Relaxed point defects in AlIrBr6 (C2)

Each is one defect in a periodic cell, named by the atoms that it adds and removes. Nearby atoms may have rearranged, and its site needn't be the most stable one. Unless it was free, the lattice is the bulk crystal's, which may come from another functional.

One Br vacancy (Al6Br35Ir6, charge -1), loosely relaxed in r2SCAN+rVV10:
47
Lattice="0 -10.9536 0 -9.4944 -5.4768 -0.0131 4.0506 0 -12.2227" pbc="T T T"
Al -2.363 -11.081 -12.16
Ir -2.322 -7.243 -12.172
Ir 0.979 -1.778 -12.19
Br 2.002 -7.406 -10.965
Br -1.075 -12.718 -10.771
Br 1.984 -10.9 -10.816
Br -1.044 -5.563 -10.845
Br 1.953 -3.652 -10.834
Br -4.318 -11.663 -10.722
Br -1.571 -9.141 -10.696
Br -4.302 -6.732 -10.736
Br -5.23 -9.127 -7.572
Br -5.426 -12.685 -7.536
Br -2.251 -11.046 -7.534
Br 1.085 -9.116 -7.537
Br -2.255 -7.186 -7.534
Br -5.426 -5.561 -7.528
Br 0.919 -5.575 -7.534
Br -2.077 -3.648 -7.549
Br 0.91 -1.717 -7.543
Ir -1.14 -12.776 -6.126
Al -4.316 -10.955 -6.128
Al 2.012 -10.95 -6.113
Ir -4.312 -7.299 -6.13
Ir 2.022 -7.299 -6.109
Al -1.143 -5.467 -6.11
Br -6.559 -14.604 -4.69
Br -3.187 -12.664 -4.701
Br -6.364 -11.051 -4.703
Br -0.034 -11.057 -4.71
Br -3.398 -9.124 -4.703
Br -6.366 -7.206 -4.715
Br -0.025 -7.183 -4.703
Br -3.209 -5.579 -4.705
Br -0.226 -3.638 -4.686
Br -1.101 -9.076 -1.854
Br -1.115 -5.511 -1.511
Br -7.403 -12.849 -1.447
Br -4.353 -7.244 -1.441
Br -7.356 -5.466 -1.398
Br -4.034 -3.586 -1.404
Br -4.317 -11.023 -1.324
Br -1.019 -1.566 -1.339
Br -7.455 -9.147 -1.21
Ir -9.455 -13.272 -0.093
Al -3.033 -5.518 -0.103
Al -9.451 -15.808 -0.016

One Al vacancy (Al5Br36Ir6, charge -3), loosely relaxed in r2SCAN+rVV10:
47
Lattice="0 -10.9536 0 -9.4944 -5.4768 -0.0131 4.0506 0 -12.2227" pbc="T T T"
Ir 0.873 -12.78 -12.211
Al -2.279 -10.946 -12.175
Br -1.17 -5.559 -10.857
Br -1.226 -12.71 -10.79
Br -4.352 -10.979 -10.807
Br -1.301 -9.139 -10.782
Br -4.231 -7.257 -10.759
Br 1.985 -7.198 -10.847
Br 1.807 -3.659 -10.815
Br -4.524 -14.473 -10.709
Br 1.885 -11.102 -10.712
Br -5.414 -12.678 -7.551
Br -5.227 -9.139 -7.554
Br 1.114 -9.13 -7.552
Br -5.426 -5.598 -7.555
Br -2.238 -11.055 -7.521
Br -2.239 -7.188 -7.549
Br 0.919 -5.575 -7.533
Br -2.072 -3.655 -7.54
Br 0.896 -1.722 -7.532
Ir -7.465 -12.782 -6.125
Al -4.306 -10.964 -6.123
Ir -4.299 -7.311 -6.136
Al -1.14 -5.488 -6.114
Ir -1.137 -1.833 -6.101
Al 2.023 -0.011 -6.112
Br -6.563 -14.609 -4.679
Br -3.206 -12.672 -4.696
Br -6.363 -11.051 -4.702
Br -0.018 -11.072 -4.679
Br -3.377 -9.134 -4.69
Br -6.341 -7.208 -4.716
Br -0.03 -7.209 -4.694
Br -3.206 -5.576 -4.715
Br -0.223 -3.665 -4.678
Br -0.929 -8.994 -1.521
Br -7.323 -5.625 -1.521
Br -1.212 -1.769 -1.477
Br -7.429 -12.667 -1.392
Br -4.273 -11.038 -1.379
Br -7.258 -9.135 -1.415
Br -4.221 -7.228 -1.449
Br -1.091 -5.501 -1.426
Br -4.147 -3.659 -1.447
Al -3.167 -5.472 -0.059
Ir -9.493 -12.761 -0.013
Ir -6.313 -7.305 -0.022

One Al vacancy (Al5Br36Ir6, charge -2, atomic moments summing to 0.8 μB), loosely relaxed in r2SCAN+rVV10:
47
Lattice="0 -10.9536 0 -9.4944 -5.4768 -0.0131 4.0506 0 -12.2227" pbc="T T T"
Ir -5.442 -12.784 -12.229
Al -2.281 -10.95 -12.207
Ir 0.917 -1.804 -12.21
Br -1.205 -12.71 -10.824
Br -4.342 -10.99 -10.824
Br -1.317 -9.131 -10.806
Br -4.266 -7.258 -10.811
Br 1.993 -7.19 -10.823
Br -1.189 -5.554 -10.846
Br 1.815 -3.646 -10.795
Br -4.518 -14.483 -10.719
Br 1.893 -11.078 -10.731
Br -5.227 -9.138 -7.557
Br -5.417 -12.678 -7.543
Br -2.24 -11.06 -7.525
Br 1.106 -9.13 -7.545
Br -2.245 -7.193 -7.549
Br -5.421 -5.596 -7.55
Br 0.921 -5.579 -7.527
Br -2.072 -3.656 -7.543
Br 0.9 -1.727 -7.528
Ir -7.465 -12.788 -6.123
Al -4.305 -10.962 -6.122
Ir -4.3 -7.315 -6.134
Al -1.143 -5.486 -6.115
Ir -1.137 -1.836 -6.105
Al 2.024 -0.011 -6.111
Br -6.556 -14.61 -4.682
Br -3.2 -12.677 -4.699
Br -6.364 -11.054 -4.705
Br -0.022 -11.071 -4.686
Br -3.376 -9.135 -4.689
Br -6.343 -7.212 -4.717
Br -0.029 -7.209 -4.698
Br -3.205 -5.583 -4.712
Br -0.222 -3.663 -4.676
Br -0.952 -9.009 -1.478
Br -7.335 -5.617 -1.516
Br -7.439 -12.677 -1.409
Br -4.258 -11.035 -1.392
Br -7.255 -9.13 -1.44
Br -4.232 -7.225 -1.417
Br -1.1 -5.513 -1.407
Br -4.135 -3.649 -1.423
Br -1.18 -1.765 -1.449
Ir -6.344 -7.289 -0.03
Al -3.166 -5.467 -0.027

One Ir vacancy (Al6Br36Ir5, charge -3), relaxed in r2SCAN+rVV10:
47
Lattice="0 -10.9536 0 -9.4944 -5.4768 -0.0131 4.0506 0 -12.2227" pbc="T T T"
Al -2.46 -11.061 -12.219
Ir 0.885 -1.828 -12.197
Br -1.299 -9.116 -10.856
Br -4.346 -7.26 -10.882
Br -1.208 -5.537 -10.869
Br -1.166 -12.689 -10.793
Br 1.986 -11.045 -10.805
Br 1.818 -3.648 -10.776
Br -4.538 -14.728 -10.655
Br -4.233 -11.004 -10.667
Br 1.905 -7.152 -10.703
Br -5.432 -12.652 -7.567
Br -5.211 -9.113 -7.574
Br -2.243 -11.066 -7.548
Br 1.102 -9.118 -7.543
Br -2.257 -7.178 -7.541
Br -5.416 -5.578 -7.543
Br 0.898 -5.566 -7.515
Br -2.069 -3.652 -7.534
Br 0.914 -1.714 -7.535
Ir -7.467 -12.765 -6.124
Ir -1.133 -12.774 -6.112
Al -4.305 -10.952 -6.147
Al 2.025 -10.939 -6.111
Ir -4.306 -7.297 -6.122
Al -1.139 -5.475 -6.088
Br -6.549 -14.596 -4.689
Br -3.188 -12.661 -4.699
Br -0.024 -11.055 -4.692
Br -6.34 -11.041 -4.721
Br -3.377 -9.13 -4.696
Br -6.357 -7.197 -4.704
Br -0.013 -7.182 -4.673
Br -3.198 -5.589 -4.686
Br -0.234 -3.638 -4.657
Br -0.898 -9.251 -1.587
Br -1.202 -5.515 -1.551
Br -7.353 -12.618 -1.538
Br -4.237 -11.018 -1.364
Br -7.266 -9.128 -1.445
Br -4.275 -7.208 -1.443
Br -7.425 -5.573 -1.437
Br -4.157 -3.637 -1.369
Br -1.102 -1.776 -1.361
Al 0.001 -10.751 -0.003
Ir -6.325 -7.305 -0.036
Al -2.985 -5.583 -0.009

One Ir vacancy (Al6Br36Ir5, charge -2, atomic moments summing to 0.8 μB), loosely relaxed in r2SCAN+rVV10:
47
Lattice="0 -10.9536 0 -9.4944 -5.4768 -0.0131 4.0506 0 -12.2227" pbc="T T T"
Al -5.424 -16.241 -12.208
Ir 0.891 -12.768 -12.207
Br -1.312 -9.123 -10.853
Br -4.34 -7.278 -10.879
Br -1.207 -5.556 -10.867
Br -1.16 -12.677 -10.801
Br 1.993 -11.044 -10.8
Br 1.798 -3.634 -10.781
Br -4.505 -14.726 -10.668
Br -4.255 -11.024 -10.72
Br 1.917 -7.138 -10.746
Br -5.427 -12.658 -7.557
Br -5.225 -9.114 -7.564
Br -2.235 -11.055 -7.535
Br 1.096 -9.118 -7.537
Br -2.254 -7.183 -7.536
Br -5.412 -5.577 -7.532
Br 0.902 -5.558 -7.502
Br -2.075 -3.647 -7.529
Br 0.917 -1.719 -7.535
Ir -7.465 -12.768 -6.124
Al -4.304 -10.95 -6.143
Al 2.025 -10.941 -6.112
Ir -4.304 -7.301 -6.121
Al -1.143 -5.471 -6.089
Ir -1.128 -1.82 -6.114
Br -6.543 -14.598 -4.693
Br -3.188 -12.669 -4.708
Br -6.346 -11.033 -4.73
Br -0.028 -11.05 -4.699
Br -3.373 -9.129 -4.696
Br -6.359 -7.202 -4.71
Br -0.016 -7.187 -4.684
Br -3.208 -5.579 -4.697
Br -0.225 -3.636 -4.665
Br -7.367 -12.633 -1.515
Br -0.898 -9.245 -1.529
Br -1.191 -5.512 -1.518
Br -4.235 -11.024 -1.374
Br -7.258 -9.134 -1.45
Br -4.285 -7.208 -1.444
Br -7.43 -5.593 -1.429
Br -4.162 -3.625 -1.373
Br -1.11 -1.753 -1.361
Al -6.504 -11.063 -0.009
Ir -6.321 -7.32 -0.028
Al -3.004 -5.56 -0.026

One interstitial Br atom (Al6Br37Ir6, charge +1), loosely relaxed in r2SCAN+rVV10:
49
Lattice="0 -10.9536 0 -9.4944 -5.4768 -0.0131 4.0506 0 -12.2227" pbc="T T T"
Br -4.256 -10.658 -10.981
Br -0.999 -12.61 -10.901
Br 2.123 -11.115 -10.924
Br -1.096 -9.132 -10.927
Br -4.209 -7.545 -10.94
Br -1.011 -5.644 -10.861
Br 1.883 -3.635 -10.881
Br 2.126 -7.082 -10.834
Br -4.178 -4.909 -10.359
Br -4.113 -13.442 -10.308
Br -2.407 -11.07 -7.528
Br -5.398 -9.127 -7.506
Br 0.941 -9.131 -7.495
Br -2.416 -7.206 -7.526
Br 0.771 -5.597 -7.494
Br -2.195 -3.659 -7.536
Br 0.775 -1.719 -7.502
Br -5.599 -12.682 -7.446
Br -5.593 -5.577 -7.423
Ir -1.286 -12.789 -6.108
Al -4.457 -10.953 -6.078
Ir -4.449 -7.314 -6.076
Al -1.285 -5.503 -6.094
Al 1.848 -10.955 -6.043
Ir 1.857 -7.313 -6.049
Br -3.34 -12.71 -4.706
Br -6.522 -11.046 -4.672
Br -0.214 -11.05 -4.678
Br -3.504 -9.14 -4.666
Br -6.5 -7.217 -4.664
Br -0.205 -7.228 -4.666
Br -3.343 -5.566 -4.691
Br -0.354 -3.66 -4.684
Br -6.724 -14.605 -4.614
Br -4.095 -11.042 -1.557
Br -7.047 -9.117 -1.607
Br -1.059 -5.577 -1.571
Br -1.03 -1.801 -1.579
Br -4.163 -7.17 -1.503
Br -4.06 -3.655 -1.507
Br -7.32 -12.596 -1.437
Br -7.355 -5.603 -1.435
Br -0.713 -9.045 -1.304
Al 0.018 -0.146 -0.199
Al -6.099 -10.886 -0.15
Ir -6.18 -7.349 -0.088
Al -3.073 -5.446 -0.095
Ir -3.06 -1.842 -0.129
Ir -9.365 -12.555 -0.016

One interstitial Br atom (Al6Br37Ir6, charge -1), relaxed in r2SCAN+rVV10:
49
Lattice="0 -10.9536 0 -9.4944 -5.4768 -0.0131 4.0506 0 -12.2227" pbc="T T T"
Br -4.35 -7.432 -11.261
Br -0.958 -5.581 -11.097
Br -4.448 -14.479 -11.013
Br 2.109 -7.157 -10.977
Br -1.065 -12.654 -10.877
Br -4.247 -11.02 -10.943
Br 2.13 -11.039 -10.888
Br -1.267 -9.09 -10.927
Br 1.91 -3.622 -10.91
Br -3.274 -5.367 -9.187
Br -5.479 -12.639 -7.509
Br 0.823 -5.558 -7.479
Br -2.299 -11.014 -7.438
Br -5.288 -9.08 -7.446
Br 1.038 -9.092 -7.45
Br -2.093 -3.519 -7.369
Br 0.839 -1.67 -7.393
Br -5.588 -5.576 -7.278
Br -2.194 -7.424 -7.122
Al -4.361 -10.935 -6.062
Ir -1.184 -12.702 -5.963
Ir 1.975 -7.255 -6.05
Al -1.199 -5.438 -6.003
Al 1.914 -10.911 -5.923
Ir -4.384 -7.309 -5.934
Br -6.424 -10.984 -4.685
Br -6.571 -14.506 -4.587
Br -3.28 -12.646 -4.628
Br -6.457 -7.195 -4.553
Br -3.269 -5.531 -4.596
Br -0.261 -3.591 -4.585
Br -0.082 -10.883 -4.541
Br -3.482 -9.156 -4.529
Br 0.008 -7.096 -4.54
Br -7.116 -9.162 -1.625
Br -0.843 -9.072 -1.557
Br -4.139 -7.195 -1.608
Br -7.326 -5.542 -1.563
Br -1.025 -5.407 -1.6
Br -4.031 -3.556 -1.56
Br -1.106 -1.623 -1.608
Br -7.314 -12.65 -1.533
Br -4.17 -10.992 -1.467
Al -9.397 -16.397 -0.157
Ir -9.407 -12.708 -0.196
Ir -6.206 -7.317 -0.221
Al -3.017 -5.439 -0.219
Ir -3.068 -12.736 -0.092
Al -6.239 -10.944 -0.095

One interstitial Al atom (Al7Br36Ir6, charge +3), loosely relaxed in r2SCAN+rVV10:
49
Lattice="0 -10.9536 0 -9.4944 -5.4768 -0.0131 4.0506 0 -12.2227" pbc="T T T"
Ir -2.28 -7.278 -12.226
Al 0.873 -5.528 -12.218
Ir -5.41 -12.771 -12.134
Br 2.062 -11.093 -10.865
Br -1.137 -12.538 -10.758
Br -1.329 -9.112 -10.846
Br -4.34 -7.164 -10.829
Br 1.991 -7.242 -10.774
Br -1.162 -5.585 -10.79
Br 1.824 -3.687 -10.807
Br -4.358 -11.03 -10.67
Br -4.377 -14.407 -10.551
Al -3.277 -12.75 -9.187
Br -2.214 -3.45 -7.797
Br -2.219 -11.033 -7.683
Br -5.455 -12.52 -7.612
Br -5.41 -5.583 -7.56
Br 0.927 -1.761 -7.573
Br 1.095 -9.16 -7.53
Br -5.247 -9.103 -7.51
Br -2.234 -7.16 -7.528
Br 0.852 -5.612 -7.475
Ir -1.16 -12.771 -6.22
Ir 2.001 -7.365 -6.072
Ir -4.287 -7.275 -6.126
Al -7.453 -5.525 -6.138
Al -4.458 -10.837 -5.969
Al -1.044 -5.746 -5.921
Br -3.245 -12.658 -4.836
Br -3.172 -5.526 -4.763
Br -0.285 -3.657 -4.781
Br -6.515 -14.651 -4.703
Br -0.048 -11.135 -4.729
Br -3.324 -9.1 -4.708
Br -6.335 -7.212 -4.708
Br -6.453 -11.072 -4.636
Br 0.06 -7.374 -4.561
Br -1.188 -1.884 -1.561
Br -4.171 -11.084 -1.5
Br -7.309 -9.095 -1.422
Br -4.291 -7.21 -1.43
Br -1.085 -5.66 -1.389
Br -7.454 -5.528 -1.363
Br -4.114 -3.698 -1.424
Br -7.388 -12.649 -1.311
Br -0.855 -9.133 -1.329
Al -6.172 -10.837 -0.175
Al -0.088 -0.262 -0.19
Ir -3.122 -1.896 -0.048

One interstitial Al atom (Al7Br36Ir6, charge +2, atomic moments summing to 0.8 μB), loosely relaxed in r2SCAN+rVV10:
49
Lattice="0 -10.9536 0 -9.4944 -5.4768 -0.0131 4.0506 0 -12.2227" pbc="T T T"
Ir -5.427 -12.766 -12.175
Ir -2.274 -7.29 -12.222
Al 0.878 -5.504 -12.22
Br 2.05 -11.092 -10.848
Br -4.383 -10.974 -10.772
Br -1.335 -9.129 -10.826
Br -4.333 -7.184 -10.824
Br 1.991 -7.232 -10.79
Br -1.161 -5.592 -10.785
Br 1.822 -3.684 -10.801
Br -1.217 -12.609 -10.726
Br -4.433 -14.469 -10.622
Al -3.277 -12.771 -9.193
Br -2.161 -3.51 -7.725
Br -5.375 -12.596 -7.625
Br -2.208 -10.975 -7.571
Br -5.411 -5.595 -7.565
Br 0.922 -1.746 -7.561
Br 1.104 -9.155 -7.545
Br -5.248 -9.122 -7.522
Br -2.243 -7.179 -7.536
Br 0.864 -5.611 -7.497
Ir -1.147 -12.767 -6.179
Ir 2.006 -7.355 -6.09
Ir -4.294 -7.289 -6.127
Al -7.456 -5.503 -6.138
Al -4.394 -10.866 -6.005
Al -1.063 -5.701 -5.969
Br -3.221 -12.663 -4.785
Br -3.191 -5.531 -4.764
Br -0.271 -3.665 -4.766
Br -6.52 -14.64 -4.705
Br -6.415 -11.074 -4.678
Br -0.033 -11.111 -4.71
Br -3.355 -9.097 -4.675
Br -6.347 -7.212 -4.717
Br 0.009 -7.319 -4.568
Br -1.122 -1.829 -1.573
Br -4.215 -11.08 -1.456
Br -7.408 -12.656 -1.35
Br -7.284 -9.093 -1.444
Br -4.281 -7.21 -1.42
Br -1.098 -5.639 -1.415
Br -7.429 -5.527 -1.357
Br -4.105 -3.685 -1.425
Br -0.866 -9.14 -1.35
Al -0.071 -0.222 -0.151
Al -6.234 -10.866 -0.128
Ir -3.121 -1.883 -0.038

One interstitial Ir atom (Al6Br36Ir7, charge +3), loosely relaxed in r2SCAN+rVV10:
49
Lattice="0 -10.9536 0 -9.4944 -5.4768 -0.0131 4.0506 0 -12.2227" pbc="T T T"
Ir -2.247 -7.344 -12.169
Al 0.857 -5.422 -12.188
Ir 0.99 -1.826 -12.207
Br -1.083 -12.712 -10.855
Br -4.536 -14.599 -10.836
Br 2.112 -11.057 -10.804
Br 2.001 -7.169 -10.807
Br -1.201 -5.571 -10.765
Br -4.095 -11.204 -10.678
Br -1.288 -9.149 -10.706
Br -4.224 -7.543 -10.674
Br 1.83 -3.647 -10.735
Ir -3.288 -9.256 -9.174
Br -2.483 -11.214 -7.679
Br -5.293 -9.154 -7.655
Br -2.345 -7.533 -7.689
Br 1.077 -9.123 -7.598
Br -5.382 -5.58 -7.588
Br -5.496 -12.714 -7.503
Br 0.808 -5.58 -7.539
Br -2.048 -3.651 -7.515
Br 0.909 -1.688 -7.548
Al -7.446 -16.384 -6.169
Ir -4.323 -7.351 -6.192
Ir -1.098 -12.727 -6.101
Ir 1.929 -7.3 -6.134
Al -4.415 -11.125 -5.977
Al -1.023 -5.227 -5.944
Br -3.432 -9.206 -4.778
Br -0.144 -7.176 -4.774
Br -3.197 -5.616 -4.802
Br -6.591 -14.567 -4.712
Br -3.157 -12.714 -4.654
Br -6.492 -11.011 -4.734
Br -0.042 -10.961 -4.749
Br -6.336 -7.161 -4.747
Br -0.164 -3.463 -4.573
Br -7.474 -12.704 -1.484
Br -0.987 -8.931 -1.536
Br -4.136 -11.015 -1.401
Br -7.195 -9.201 -1.354
Br -4.296 -7.139 -1.403
Br -1.097 -5.482 -1.368
Br -4.048 -3.608 -1.419
Br -7.432 -5.609 -1.335
Br -0.988 -1.695 -1.344
Al -6.216 -11.119 -0.155
Al -0.114 -10.697 -0.176
Ir -0.034 -7.247 -0.021

One interstitial Ir atom (Al6Br36Ir7, charge +2, atomic moments summing to 0.9 μB), loosely relaxed in r2SCAN+rVV10:
49
Lattice="0 -10.9536 0 -9.4944 -5.4768 -0.0131 4.0506 0 -12.2227" pbc="T T T"
Ir -2.26 -7.281 -12.218
Ir 4.016 -7.265 -12.215
Al 0.87 -5.42 -12.218
Br -4.54 -14.591 -10.802
Br -1.102 -12.677 -10.838
Br 2.029 -11.022 -10.808
Br -4.307 -7.243 -10.809
Br 1.988 -7.157 -10.795
Br -1.193 -5.523 -10.814
Br 1.836 -3.622 -10.782
Br -1.371 -9.083 -10.726
Br -4.123 -11.172 -10.646
Ir -3.371 -9.197 -9.219
Br -2.374 -7.518 -7.702
Br -2.337 -11.113 -7.555
Br -5.304 -9.176 -7.619
Br 1.101 -9.152 -7.606
Br -5.396 -5.61 -7.575
Br -5.431 -12.725 -7.526
Br 0.842 -5.607 -7.549
Br -2.042 -3.701 -7.51
Br 0.91 -1.734 -7.534
Ir -4.327 -7.364 -6.167
Ir 1.984 -7.328 -6.156
Al 2.03 -10.949 -6.146
Ir -1.104 -1.843 -6.085
Al -4.329 -11.123 -6.005
Al -0.994 -5.271 -5.945
Br -0.105 -7.244 -4.809
Br -3.169 -5.644 -4.788
Br -6.562 -14.6 -4.727
Br -6.435 -11.052 -4.749
Br -0.04 -11.014 -4.739
Br -3.438 -9.198 -4.722
Br -6.339 -7.178 -4.717
Br -3.158 -12.756 -4.646
Br -0.125 -3.57 -4.534
Br -7.478 -12.685 -1.451
Br -0.954 -9.002 -1.461
Br -4.195 -10.992 -1.403
Br -7.248 -9.158 -1.357
Br -4.275 -7.155 -1.422
Br -7.432 -5.562 -1.402
Br -1.09 -5.509 -1.376
Br -4.062 -3.603 -1.442
Br -1.064 -1.658 -1.424
Al -6.258 -11.064 -0.119
Al -0.055 -10.827 -0.071
Ir -3.101 -1.801 -0.006

Br in place of one Al atom (Al5Br37Ir6, charge -2), loosely relaxed in r2SCAN+rVV10:
48
Lattice="0 -10.9536 0 -9.4944 -5.4768 -0.0131 4.0506 0 -12.2227" pbc="T T T"
Ir -2.33 -7.286 -12.173
Ir 3.982 -7.084 -12.194
Al -2.35 -10.888 -12.098
Al 0.718 -5.443 -12.134
Ir 0.725 -1.891 -12.057
Br -4.667 -14.48 -10.928
Br 1.934 -7.149 -10.793
Br -1.352 -12.693 -10.708
Br -4.397 -10.963 -10.686
Br -1.389 -9.117 -10.692
Br -4.334 -7.21 -10.742
Br -1.297 -5.564 -10.728
Br 1.765 -11.135 -10.607
Br 1.608 -3.678 -10.589
Br -5.24 -12.742 -7.573
Br 1.283 -9.184 -7.61
Br -2.111 -7.262 -7.554
Br -5.268 -5.668 -7.575
Br -2.101 -11.097 -7.504
Br -5.091 -9.2 -7.54
Br 1.064 -5.625 -7.549
Br -1.959 -3.712 -7.543
Br 1.027 -1.804 -7.544
Ir -7.298 -12.846 -6.176
Al -7.309 -5.552 -6.181
Al -1.011 -5.542 -6.151
Al -4.169 -11.03 -6.12
Ir -4.158 -7.372 -6.132
Ir -1 -1.896 -6.116
Br 0.151 -11.12 -4.761
Br 0.142 -7.27 -4.787
Br -6.409 -14.669 -4.723
Br -3.055 -12.733 -4.678
Br -6.227 -11.123 -4.716
Br -3.254 -9.196 -4.678
Br -6.207 -7.264 -4.729
Br -3.047 -5.652 -4.702
Br -0.07 -3.726 -4.7
Br -1.135 -8.189 -1.876
Br -1.121 -10.639 -1.639
Br -7.264 -5.638 -1.547
Br -7.514 -12.528 -1.374
Br -7.291 -9.104 -1.363
Br -4.375 -11.096 -1.276
Br -4.278 -7.225 -1.329
Br -1.205 -5.205 -1.273
Br -4.36 -3.672 -1.295
Br -1.297 -2.13 -1.249

Br in place of one Al atom (Al5Br37Ir6, charge -1, atomic moments summing to 0.8 μB), loosely relaxed in r2SCAN+rVV10:
48
Lattice="0 -10.9536 0 -9.4944 -5.4768 -0.0131 4.0506 0 -12.2227" pbc="T T T"
Ir -2.387 -7.253 -12.158
Ir 3.983 -7.101 -12.219
Al -2.349 -10.907 -12.128
Al 0.728 -5.441 -12.107
Ir 0.744 -1.898 -12.059
Br -4.656 -14.508 -10.998
Br 1.946 -7.162 -10.79
Br -1.336 -12.679 -10.718
Br -4.379 -10.99 -10.7
Br -1.403 -9.094 -10.724
Br -4.358 -7.198 -10.743
Br -1.309 -5.552 -10.707
Br 1.798 -11.152 -10.634
Br 1.606 -3.683 -10.577
Br -5.242 -12.741 -7.57
Br 1.275 -9.183 -7.608
Br -5.26 -5.656 -7.56
Br -2.099 -11.097 -7.508
Br -5.09 -9.192 -7.539
Br -2.115 -7.265 -7.542
Br 1.063 -5.626 -7.55
Br -1.957 -3.712 -7.538
Br 1.033 -1.804 -7.539
Ir -7.304 -12.844 -6.178
Al -7.312 -5.545 -6.18
Al -4.164 -11.029 -6.12
Ir -4.157 -7.369 -6.121
Al -1.008 -5.536 -6.141
Ir -0.998 -1.893 -6.117
Br 0.148 -11.111 -4.767
Br 0.142 -7.269 -4.782
Br -6.398 -14.665 -4.731
Br -3.049 -12.732 -4.679
Br -6.227 -11.121 -4.727
Br -3.254 -9.195 -4.675
Br -6.212 -7.263 -4.725
Br -3.046 -5.651 -4.692
Br -0.07 -3.718 -4.694
Br -1.179 -8.203 -1.87
Br -1.082 -10.647 -1.642
Br -7.265 -5.608 -1.495
Br -7.524 -12.516 -1.418
Br -7.317 -9.091 -1.362
Br -4.356 -11.097 -1.284
Br -4.31 -7.242 -1.283
Br -1.215 -5.225 -1.272
Br -4.345 -3.68 -1.288
Br -1.277 -2.149 -1.237

Br in place of one Ir atom (Al6Br37Ir5, charge -2), loosely relaxed in r2SCAN+rVV10:
48
Lattice="0 -10.9536 0 -9.4944 -5.4768 -0.0131 4.0506 0 -12.2227" pbc="T T T"
Al -2.481 -11.04 -12.19
Ir -2.319 -7.31 -12.17
Ir 0.791 -12.802 -12.102
Al -5.407 -5.488 -12.055
Al 0.81 -5.479 -12.016
Br -4.681 -14.643 -10.807
Br 1.96 -11.074 -10.764
Br -1.32 -9.116 -10.791
Br -4.4 -7.353 -10.788
Br -1.239 -12.641 -10.709
Br -4.298 -11.018 -10.703
Br 1.838 -7.065 -10.657
Br -1.368 -5.531 -10.709
Br 1.658 -3.618 -10.591
Br -5.288 -12.616 -7.599
Br -5.11 -9.079 -7.557
Br 1.235 -9.087 -7.593
Br -5.273 -5.553 -7.561
Br 1.023 -1.698 -7.557
Br -2.126 -11.018 -7.54
Br -2.138 -7.178 -7.526
Br 1.017 -5.517 -7.52
Br -1.981 -3.629 -7.535
Ir -7.332 -12.738 -6.174
Al -4.194 -10.926 -6.154
Al -7.334 -5.432 -6.182
Ir -4.186 -7.271 -6.116
Al -1.025 -5.449 -6.113
Ir -1.021 -1.798 -6.137
Br 0.112 -11.017 -4.775
Br 0.129 -7.181 -4.751
Br -6.413 -14.57 -4.741
Br -3.068 -12.634 -4.707
Br -6.233 -11.017 -4.749
Br -3.277 -9.102 -4.689
Br -6.252 -7.16 -4.724
Br -3.072 -5.555 -4.683
Br -0.099 -3.609 -4.685
Br -1.125 -10.025 -1.787
Br -1.136 -7.534 -1.706
Br -7.323 -12.596 -1.538
Br -7.237 -9.108 -1.426
Br -7.499 -5.624 -1.368
Br -4.291 -11.041 -1.296
Br -4.339 -7.142 -1.332
Br -1.222 -5.054 -1.34
Br -1.201 -2.019 -1.288
Br -4.334 -3.65 -1.214

Br in place of one Ir atom (Al6Br37Ir5, charge -1, atomic moments summing to 0.8 μB), loosely relaxed in r2SCAN+rVV10:
48
Lattice="0 -10.9536 0 -9.4944 -5.4768 -0.0131 4.0506 0 -12.2227" pbc="T T T"
Al -2.49 -11.038 -12.172
Ir -2.3 -7.329 -12.176
Ir 0.774 -12.797 -12.107
Al -5.411 -5.487 -12.055
Al 0.82 -5.463 -12.028
Br -4.685 -14.648 -10.813
Br 1.953 -11.093 -10.756
Br -1.336 -9.115 -10.785
Br -4.38 -7.348 -10.793
Br -1.25 -12.635 -10.701
Br -4.322 -10.996 -10.728
Br 1.809 -7.086 -10.681
Br -1.356 -5.533 -10.744
Br 1.643 -3.611 -10.592
Br -5.283 -12.623 -7.589
Br 1.238 -9.088 -7.589
Br -5.27 -5.554 -7.557
Br -2.122 -11.012 -7.53
Br -5.114 -9.08 -7.548
Br -2.135 -7.176 -7.53
Br 1.025 -5.518 -7.518
Br -1.979 -3.625 -7.535
Br 1.027 -1.7 -7.549
Ir -7.326 -12.741 -6.171
Al -7.332 -5.435 -6.175
Al -4.191 -10.926 -6.146
Ir -4.18 -7.269 -6.115
Al -1.024 -5.444 -6.116
Ir -1.018 -1.796 -6.133
Br 0.113 -11.016 -4.766
Br 0.13 -7.181 -4.755
Br -6.408 -14.571 -4.736
Br -3.067 -12.638 -4.706
Br -6.236 -11.014 -4.744
Br -3.272 -9.101 -4.686
Br -6.245 -7.162 -4.723
Br -3.07 -5.553 -4.684
Br -0.094 -3.609 -4.687
Br -1.145 -9.998 -1.767
Br -1.097 -7.508 -1.669
Br -7.289 -12.64 -1.511
Br -7.229 -9.13 -1.43
Br -4.337 -7.136 -1.361
Br -7.507 -5.658 -1.379
Br -4.32 -11.073 -1.301
Br -1.235 -5.022 -1.345
Br -1.215 -1.99 -1.289
Br -4.33 -3.637 -1.24
